Relaxed surfaces of Rh5Bi8 (P-1)

Miller indices refer to the conventional cell with roughly a = 7.0 Å, b = 8.0 Å, c = 6.4 Å, alpha = 90.2°, beta = 111.3°, gamma = 73.8°. A slab's termination, or an adsorbate's site, needn't be the most stable one. Unless it was free, the lattice is the bulk crystal's, which may come from another functional.

A (100) slab (32 Bi and 20 Rh atoms), relaxed in r2SCAN:
52
Lattice="7.9538 0 0 -0.0493 12.7138 0 0 0 26.949" pbc="T T F"
Rh -0.022 12.678 7.519
Bi 5.913 11.289 8.374
Bi 2.044 11.358 8.355
Bi 6.009 5.025 8.488
Bi 1.999 5.119 8.455
Bi 0.06 2.059 9.042
Bi 3.985 1.91 9.09
Bi 3.975 8.213 9.106
Bi 0.045 8.282 9.1
Rh 3.983 5.613 10.233
Rh 3.962 12.001 10.211
Rh 0.05 5.644 10.278
Rh 0.035 11.959 10.283
Rh 2.04 3.342 10.489
Rh 5.983 3.32 10.506
Rh 2.035 9.667 10.474
Rh 5.968 9.669 10.49
Bi 6.032 0.674 11.403
Bi 2.036 0.753 11.535
Bi 5.985 7.059 11.475
Bi 2.023 7.129 11.568
Bi 0.081 3.918 12.326
Bi 3.964 3.924 12.316
Bi 0.08 10.266 12.296
Bi 3.952 10.324 12.301
Rh 6.003 2.443 13.449
Rh 5.977 8.9 13.5
Bi 0.073 1.019 14.648
Bi 0.061 7.42 14.633
Bi 3.945 7.425 14.623
Bi 3.945 1.077 14.653
Bi 2.003 4.215 15.381
Bi 1.989 10.59 15.414
Bi 5.995 4.284 15.474
Bi 5.947 10.669 15.546
Rh 5.996 8.023 16.443
Rh 1.99 1.676 16.475
Rh 6.011 1.674 16.459
Rh 1.986 8.001 16.46
Rh 0.043 5.731 16.716
Rh 3.976 5.699 16.671
Rh 0.014 12.056 16.738
Rh 3.941 12.098 16.666
Bi 0.05 3.13 17.843
Bi 3.981 3.062 17.849
Bi 3.965 9.284 17.907
Bi 0.041 9.433 17.859
Bi 2.027 6.224 18.494
Bi 5.971 6.318 18.461
Bi 6.066 0.054 18.575
Bi 1.932 12.699 18.594
Rh 3.998 11.379 19.43

A (100) slab (16 Bi and 10 Rh atoms), relaxed in r2SCAN with the first 10 atoms held:
26
Lattice="6.3569 0 0 0.0309 7.9538 0 0 0 25.7856" pbc="T T F"
Bi 5.665 2.032 10.467
Bi 2.428 0.095 11.096
Bi 2.487 3.943 11.148
Rh 3.887 6.012 12.311
Bi 5.256 0.126 13.474
Bi 5.315 3.974 13.526
Bi 2.078 2.038 14.155
Bi 1.995 6.053 14.271
Rh 4.624 2.014 15.321
Rh 4.61 6.058 15.29
Bi 1.302 2.03 7.284
Bi 1.421 5.985 7.314
Bi 4.478 0.063 7.94
Bi 4.523 3.977 7.935
Rh 0.744 0.054 9.05
Rh 0.785 3.987 9.087
Rh 3.088 2.036 9.313
Rh 3.106 5.986 9.345
Bi 5.721 6.001 10.3
Rh 0.594 0.11 15.539
Rh 0.661 4.017 15.502
Bi 3.146 0.095 16.676
Bi 3.318 4.031 16.67
Bi 6.325 2.003 17.427
Bi 6.273 6.106 17.376
Rh 1.274 4.081 18.279

A (10-1) slab (16 Bi and 10 Rh atoms), relaxed in r2SCAN:
26
Lattice="7.5919 0 0 2.0191 7.6933 0 0 0 25.6863" pbc="T T F"
Bi 3.839 1.099 8.036
Bi 2.97 5.576 8.089
Rh 3.859 3.398 9.449
Bi 6.475 2.404 9.514
Bi 7.39 6.066 9.464
Rh 4.805 6.805 9.547
Rh 2.006 7.511 10.102
Bi 2.189 1.573 10.653
Rh 4.808 0.753 10.93
Rh 5.795 4.575 11.12
Bi 3.148 5.27 11.273
Bi 6.912 0.149 12.743
Bi 7.941 4.102 12.744
Bi 4.899 2.718 12.942
Bi 5.928 6.671 12.943
Bi 2.1 1.551 14.414
Rh 7.045 2.245 14.566
Rh 8.032 6.068 14.756
Bi 3.059 5.248 15.033
Rh 5.261 7.003 15.585
Rh 0.443 0.016 16.14
Bi 5.45 0.755 16.222
Rh 1.389 3.422 16.237
Bi 6.365 4.416 16.172
Bi 2.278 1.244 17.597
Bi 9.001 5.721 17.65

A (110) slab (16 Bi and 10 Rh atoms), relaxed in r2SCAN:
26
Lattice="6.3569 0 0 -2.4699 8.668 0 0 0 24.8116" pbc="T T F"
Bi 0.398 5.369 7.336
Bi 2.05 1.049 7.801
Bi 3.737 5.001 8.403
Rh 1.639 3.455 8.634
Bi 2.528 8.386 8.799
Rh 4.339 2.342 8.933
Rh 1.36 6.137 9.756
Rh 0.455 1.206 10.122
Bi -0.281 3.878 10.438
Bi -0.608 7.611 10.897
Bi 2.901 2.131 11.106
Rh 1.996 8.443 11.564
Bi 2.762 5.786 12.061
Bi -0.149 1.252 12.881
Rh -1.852 7.263 13.378
Bi -0.288 4.907 13.835
Bi 0.752 8.096 14.044
Bi 2.894 3.161 14.504
Rh 2.159 5.832 14.819
Rh 1.254 0.902 15.185
Rh 4.632 4.697 16.008
Bi 3.973 7.32 16.142
Rh 0.975 3.584 16.308
Bi 5.233 2.037 16.538
Bi 0.563 5.989 17.14
Bi 2.216 1.669 17.605

A (101) slab (24 Bi and 15 Rh atoms), relaxed in r2SCAN:
39
Lattice="7.9538 0 0 -1.9765 10.8313 0 0 0 25.6136" pbc="T T F"
Bi 5.926 0.094 7.212
Bi 1.891 0.263 7.302
Bi 3.899 7.918 8.188
Bi -0.038 7.759 8.342
Rh 5.967 9.626 8.549
Rh 1.874 9.702 8.512
Rh -0.037 5.304 9.387
Bi -0.074 2.603 9.53
Bi 3.94 2.544 9.59
Rh 1.904 0.644 9.937
Rh 5.928 0.638 9.888
Bi 2.058 5.703 10.887
Bi 5.795 5.676 10.853
Bi 5.841 9.888 11.116
Bi 1.999 9.95 11.078
Rh 3.95 4.04 12.071
Rh -0.093 4.107 12.058
Bi 1.907 2.246 12.227
Bi 5.919 2.134 12.255
Rh -0.049 10.388 12.807
Bi -0.029 7.699 13.387
Bi 3.913 7.811 13.358
Rh 5.882 5.905 13.543
Rh 1.971 5.838 13.556
Bi 3.991 0.057 14.497
Bi 5.856 10.826 14.535
Bi -0.181 4.242 14.726
Bi 4.037 4.269 14.761
Rh -0.026 9.302 15.676
Rh 3.904 9.307 15.725
Bi 5.891 7.401 16.024
Bi 1.952 7.342 16.083
Rh 1.915 4.641 16.227
Rh 0.004 0.243 17.102
Rh 3.865 0.319 17.064
Bi 1.916 2.186 17.272
Bi 5.933 2.027 17.425
Bi -0.013 9.682 18.311
Bi 3.906 9.851 18.401
